Relaxed structures: P63/mmc Ti2AlC(0001) on R32 Ni3Se2(10-11)

15 cells of Ti2AlC(0001) on 7 of Ni3Se2(10-11), with [1-210] along [11-2-3]; the film is strained by +2.1% and −0.6% in the plane and −0.4% along its normal. The learned potential PET-MAD placed the film on the substrate, for up to three pairs of terminations. DFT then relaxed up to 6 Å on each side of the interface, with the rest of the substrate held and the rest of the film rigid, and the same atoms of each slab alone.

The interface (30 Al, 30 C, 63 Ni, 42 Se and 60 Ti atoms), relaxed in r2SCAN+rVV10:
225
Lattice="4.0933 8.3793 0 -12.6181 4.1897 0 0 0 38.4" pbc="T T F"
Se -11.665 5.054 7.21
Se -7.475 5.054 7.21
Se -3.285 5.054 7.21
Se 0.904 5.054 7.21
Se -7.524 9.243 7.21
Se -3.334 9.243 7.21
Se 0.856 9.243 7.21
Ni -8.373 2.937 7.52
Ni -4.183 2.937 7.52
Ni 0.007 2.937 7.52
Ni -8.421 7.127 7.52
Ni -4.231 7.127 7.52
Ni -0.041 7.127 7.52
Ni -8.469 11.316 7.52
Ni -1.137 0.894 8.357
Ni -9.565 5.084 8.357
Ni -5.375 5.084 8.357
Ni -1.185 5.084 8.357
Ni -9.614 9.273 8.357
Ni -5.424 9.273 8.357
Ni -1.234 9.273 8.357
Ni -11.643 4.16 9.45
Ni -7.453 4.16 9.45
Ni -3.263 4.16 9.45
Ni 0.927 4.16 9.45
Ni -7.501 8.35 9.45
Ni -3.311 8.35 9.45
Ni 0.879 8.35 9.45
Se -5.397 3.002 9.475
Se -1.207 3.002 9.475
Se -9.635 7.192 9.475
Se -5.445 7.192 9.475
Se -1.255 7.192 9.475
Se 2.935 7.192 9.475
Se -5.493 11.381 9.475
Ni -8.472 3.101 11.528
Ni -4.282 3.101 11.528
Ni -0.092 3.101 11.528
Se -11.603 5.226 11.5
Se -7.413 5.226 11.5
Se -3.223 5.226 11.5
Se 0.967 5.226 11.5
Ni -8.521 7.29 11.528
Ni -4.331 7.29 11.528
Ni -0.141 7.29 11.528
Se -7.461 9.416 11.5
Se -3.271 9.416 11.5
Se 0.919 9.416 11.5
Ni -8.569 11.48 11.528
Ni -1.097 0.988 12.57
Ni -9.525 5.177 12.57
Ni -5.335 5.177 12.57
Ni -1.145 5.177 12.57
Ni -9.574 9.367 12.57
Ni -5.384 9.367 12.57
Ni -1.194 9.367 12.57
Se -1.158 3.075 13.625
Ni -11.635 4.14 13.584
Ni -7.44 4.151 13.636
Ni -3.235 4.161 13.593
Ni 0.943 4.17 13.587
Se -9.602 7.245 13.632
Se -1.202 7.285 13.645
Se 2.968 7.258 13.627
Ni -7.492 8.308 13.574
Ni -3.289 8.368 13.636
Ni 0.907 8.367 13.593
Se -5.347 3.091 13.669
Se -5.396 7.251 13.683
Se -5.446 11.447 13.654
Se -3.101 1.145 15.619
Se -11.632 5.285 15.594
Se -3.02 5.305 15.613
Se 1.012 5.277 15.647
Se -7.509 9.383 15.613
Ni -4.158 3.247 15.722
Ni -0.04 3.208 15.682
Ni -8.501 7.221 15.688
Ni -4.261 7.276 15.744
Ni -0.02 7.382 15.685
Ni -8.579 11.527 15.69
Ni -8.505 3.033 15.757
Se -3.198 9.414 15.808
Se -7.426 5.084 15.867
Ni -9.554 9.371 16.742
Ni -1.058 1.171 16.758
Ni -9.638 5.097 16.784
Ni -5.4 9.338 16.789
Ni -1.092 9.493 16.921
Ni -1.054 5.264 16.99
Ni 1.121 4.145 17.807
Ni -11.775 4.314 17.819
Ni -5.849 5.088 17.752
Se -9.561 7.12 17.795
Se 3.004 7.206 17.849
Se -5.537 7.324 17.81
Ni -7.61 8.33 17.81
Ni 1.141 8.552 17.809
Se -5.88 11.274 17.831
Se -1.03 3.158 17.913
Ni -3.396 5.517 17.903
Se -0.799 7.411 17.854
Ni -3.13 8.039 17.85
Se -4.651 3.125 17.986
Ni -7.886 3.921 18.039
Ti -1.346 1.4 19.832
Ti -7.793 6.192 19.846
Ti -3.041 4.001 19.898
Ti -10.894 5.922 19.866
Ti 1.355 7.044 19.902
Ti -9.511 8.742 19.875
Ti -6.431 8.998 19.905
Ti -3.379 9.309 19.926
Ti -0.302 9.552 19.854
Ti -6.161 3.741 19.962
Ti 0.027 4.247 19.983
Ti -4.686 6.456 19.969
Ti -1.784 6.709 19.961
Ti -8.111 11.525 19.954
Ti -9.127 3.452 20.072
C -2.93 2.182 20.98
C 0.138 2.461 21.02
C -9.404 6.966 21.016
C -6.338 7.233 21.04
C -0.221 7.785 21.048
C 2.863 8.052 21.037
C -8.026 9.743 21.03
C -1.896 10.303 21.022
C -10.77 4.19 21.098
C -4.625 4.697 21.099
C -1.578 4.969 21.08
C 1.512 5.283 21.052
C -3.279 7.537 21.11
C -4.963 10.025 21.073
C -7.685 4.487 21.163
Ti 0.237 0.722 22.197
Ti -7.571 2.669 22.246
Ti -4.51 2.93 22.189
Ti -1.466 3.193 22.186
Ti 1.626 3.506 22.186
Ti -9.301 5.236 22.219
Ti -6.219 5.488 22.227
Ti -3.158 5.728 22.246
Ti -0.091 6.028 22.206
Ti 2.986 6.292 22.187
Ti -7.936 7.975 22.173
Ti -4.872 8.261 22.217
Ti -1.787 8.539 22.199
Ti 1.271 8.808 22.171
Ti -6.566 10.769 22.224
Al -1.363 1.456 24.461
Al -9.207 3.411 24.461
Al -6.138 3.691 24.461
Al -3.068 3.97 24.461
Al 0.001 4.249 24.461
Al -10.912 5.925 24.461
Al -7.843 6.204 24.461
Al -4.773 6.484 24.461
Al -1.704 6.763 24.461
Al 1.366 7.042 24.461
Al -9.548 8.718 24.461
Al -6.478 8.997 24.461
Al -3.409 9.277 24.461
Al -0.339 9.556 24.461
Al -8.183 11.511 24.461
Ti 0.236 0.714 26.704
Ti -7.608 2.669 26.704
Ti -4.539 2.949 26.704
Ti -1.469 3.228 26.704
Ti 1.6 3.507 26.704
Ti -9.313 5.183 26.704
Ti -6.244 5.462 26.704
Ti -3.174 5.742 26.704
Ti -0.105 6.021 26.704
Ti 2.965 6.3 26.704
Ti -7.949 7.976 26.704
Ti -4.879 8.255 26.704
Ti -1.81 8.535 26.704
Ti 1.26 8.814 26.704
Ti -6.584 10.769 26.704
C -2.946 2.204 27.844
C 0.124 2.483 27.844
C -10.789 4.159 27.844
C -7.72 4.438 27.844
C -4.651 4.717 27.844
C -1.581 4.997 27.844
C 1.488 5.276 27.844
C -9.425 6.952 27.844
C -6.355 7.231 27.844
C -3.286 7.51 27.844
C -0.217 7.79 27.844
C 2.853 8.069 27.844
C -8.06 9.745 27.844
C -4.991 10.024 27.844
C -1.922 10.304 27.844
Ti -1.351 1.459 29.001
Ti -9.195 3.414 29.001
Ti -6.126 3.693 29.001
Ti -3.056 3.973 29.001
Ti 0.013 4.252 29.001
Ti -10.9 5.928 29.001
Ti -7.831 6.207 29.001
Ti -4.761 6.487 29.001
Ti -1.692 6.766 29.001
Ti 1.378 7.045 29.001
Ti -9.536 8.721 29.001
Ti -6.466 9 29.001
Ti -3.397 9.28 29.001
Ti -0.327 9.559 29.001
Ti -8.171 11.514 29.001
Al 0.248 0.719 31.226
Al -7.596 2.674 31.226
Al -4.526 2.953 31.226
Al -1.457 3.233 31.226
Al 1.612 3.512 31.226
Al -9.301 5.188 31.226
Al -6.231 5.467 31.226
Al -3.162 5.746 31.226
Al -0.093 6.026 31.226
Al 2.977 6.305 31.226
Al -7.936 7.981 31.226
Al -4.867 8.26 31.226
Al -1.798 8.54 31.226
Al 1.272 8.819 31.226
Al -6.572 10.774 31.226

The strained slab of P63/mmc Ti2AlC(0001) alone (30 Al, 30 C and 60 Ti atoms), relaxed in r2SCAN+rVV10:
120
Lattice="4.0933 8.3793 0 -12.6181 4.1897 0 0 0 25.6" pbc="T T F"
Ti -1.362 1.448 7.157
Ti -9.205 3.403 7.157
Ti -6.136 3.683 7.157
Ti -3.066 3.962 7.157
Ti 0.003 4.241 7.158
Ti -10.91 5.917 7.157
Ti -7.841 6.196 7.157
Ti -4.771 6.476 7.157
Ti -1.702 6.755 7.157
Ti 1.367 7.035 7.157
Ti -9.546 8.71 7.157
Ti -6.476 8.99 7.157
Ti -3.407 9.269 7.157
Ti -0.338 9.548 7.157
Ti -8.181 11.503 7.157
C -2.958 2.194 8.255
C 0.111 2.474 8.255
C -10.802 4.149 8.255
C -7.733 4.429 8.255
C -4.663 4.708 8.255
C -1.594 4.987 8.255
C 1.476 5.267 8.255
C -9.438 6.943 8.255
C -6.368 7.222 8.255
C -3.299 7.501 8.255
C -0.229 7.781 8.255
C 2.84 8.06 8.255
C -8.073 9.736 8.255
C -5.004 10.015 8.255
C -1.934 10.294 8.255
Ti 0.224 0.705 9.429
Ti -7.619 2.66 9.43
Ti -4.55 2.94 9.43
Ti -1.481 3.219 9.43
Ti 1.589 3.498 9.429
Ti -9.324 5.174 9.43
Ti -6.255 5.454 9.43
Ti -3.186 5.733 9.43
Ti -0.116 6.012 9.43
Ti 2.953 6.291 9.43
Ti -7.96 7.967 9.43
Ti -4.891 8.247 9.43
Ti -1.821 8.526 9.43
Ti 1.248 8.806 9.43
Ti -6.596 10.761 9.43
Al -1.388 1.445 11.682
Al -9.232 3.4 11.682
Al -6.162 3.68 11.682
Al -3.093 3.959 11.682
Al -0.024 4.239 11.682
Al -10.937 5.914 11.682
Al -7.868 6.194 11.682
Al -4.798 6.473 11.682
Al -1.729 6.752 11.682
Al 1.341 7.032 11.682
Al -9.573 8.707 11.682
Al -6.503 8.987 11.682
Al -3.434 9.266 11.682
Al -0.364 9.545 11.682
Al -8.208 11.501 11.682
Ti 0.211 0.703 13.925
Ti -7.633 2.659 13.925
Ti -4.564 2.938 13.925
Ti -1.494 3.217 13.925
Ti 1.575 3.496 13.925
Ti -9.338 5.172 13.925
Ti -6.269 5.452 13.925
Ti -3.199 5.731 13.925
Ti -0.13 6.01 13.925
Ti 2.94 6.29 13.925
Ti -7.974 7.965 13.925
Ti -4.904 8.245 13.925
Ti -1.835 8.524 13.925
Ti 1.235 8.803 13.925
Ti -6.609 10.759 13.925
C -2.97 2.193 15.065
C 0.099 2.472 15.065
C -10.814 4.148 15.065
C -7.745 4.427 15.065
C -4.676 4.707 15.065
C -1.606 4.986 15.065
C 1.463 5.265 15.065
C -9.45 6.941 15.065
C -6.38 7.22 15.065
C -3.311 7.5 15.065
C -0.242 7.779 15.065
C 2.828 8.058 15.065
C -8.085 9.734 15.065
C -5.016 10.014 15.065
C -1.947 10.293 15.065
Ti -1.376 1.448 16.222
Ti -9.22 3.403 16.222
Ti -6.151 3.683 16.222
Ti -3.081 3.962 16.222
Ti -0.012 4.241 16.222
Ti -10.925 5.917 16.222
Ti -7.856 6.197 16.222
Ti -4.786 6.476 16.222
Ti -1.717 6.755 16.222
Ti 1.353 7.034 16.222
Ti -9.561 8.71 16.222
Ti -6.491 8.99 16.222
Ti -3.422 9.269 16.222
Ti -0.352 9.548 16.222
Ti -8.196 11.503 16.222
Al 0.223 0.708 18.447
Al -7.621 2.663 18.447
Al -4.551 2.943 18.447
Al -1.482 3.222 18.447
Al 1.587 3.501 18.447
Al -9.326 5.177 18.447
Al -6.256 5.456 18.447
Al -3.187 5.736 18.447
Al -0.118 6.015 18.447
Al 2.952 6.294 18.447
Al -7.961 7.97 18.447
Al -4.892 8.249 18.447
Al -1.823 8.529 18.447
Al 1.247 8.808 18.447
Al -6.597 10.763 18.447
